Relaxed structures: MgPSe3 on MoSTe

In the stack, the two sheets are strained by up to about 3% to share a cell.

The stack (Mg8Mo13P8S13Se24Te13), relaxed in r2SCAN+rVV10:
79
Lattice="12.4407 0 0 -6.2204 10.774 0 0 0 24.5656" pbc="T T F"
S 7.175 0.279 7.03
S 3.828 1.107 7.033
S 0.481 1.931 7.029
S 9.567 2.76 7.032
S 6.221 3.591 7.034
S 2.874 4.421 7.027
S -0.481 5.247 7.025
S 8.609 6.076 7.03
S 5.265 6.907 7.032
S 1.913 7.738 7.026
S -1.44 8.565 7.028
S -4.788 9.392 7.031
S 4.306 10.224 7.03
Mo 0 -0.001 8.472
Mo 9.088 0.828 8.472
Mo 5.741 1.659 8.473
Mo 2.395 2.488 8.469
Mo -0.956 3.31 8.466
Mo 8.134 4.141 8.472
Mo 4.788 4.975 8.47
Mo 1.436 5.802 8.461
Mo -1.918 6.627 8.465
Mo 7.177 7.458 8.473
Mo 3.827 8.29 8.469
Mo 0.473 9.119 8.466
Mo -2.875 9.946 8.471
Te 7.171 0.276 10.326
Te 3.828 1.108 10.327
Te 0.485 1.935 10.322
Te 9.573 2.758 10.325
Te 6.222 3.594 10.329
Te 2.875 4.427 10.317
Te -0.475 5.244 10.309
Te 8.613 6.071 10.325
Te 5.261 6.911 10.325
Te 1.906 7.739 10.312
Te -1.443 8.558 10.317
Te -4.787 9.391 10.328
Te 4.302 10.224 10.326
Se 2.396 0.195 14.104
Se 8.62 0.192 14.1
Se -0.76 1.967 14.107
Se 5.47 1.962 14.097
Se 2.392 3.734 14.109
Se 8.613 3.742 14.101
Se -0.717 5.585 14.126
Se 5.504 5.576 14.098
Se 2.365 7.346 14.119
Se -3.857 7.355 14.098
Se -0.706 9.132 14.117
Se 5.511 9.124 14.103
P 0.307 3.76 14.74
P 6.529 3.76 14.732
P 3.425 9.149 14.736
P -2.799 9.151 14.735
Mg 0.31 0.178 15.83
Mg 6.531 0.179 15.832
Mg -2.801 5.565 15.832
Mg 3.421 5.565 15.832
Mg 3.43 1.958 15.887
Mg 9.648 1.96 15.886
Mg 0.32 7.346 15.892
Mg 6.537 7.346 15.884
P 0.307 3.76 16.964
P 6.529 3.76 16.959
P -2.8 9.149 16.962
P 3.421 9.149 16.962
Se 4.48 0.169 17.597
Se 10.702 0.169 17.596
Se 1.334 1.944 17.592
Se 7.555 1.945 17.591
Se -1.778 3.781 17.595
Se 4.444 3.781 17.592
Se 1.371 5.553 17.597
Se 7.589 5.555 17.593
Se -1.777 7.333 17.594
Se 4.446 7.332 17.593
Se -4.886 9.168 17.591
Se 1.336 9.169 17.593
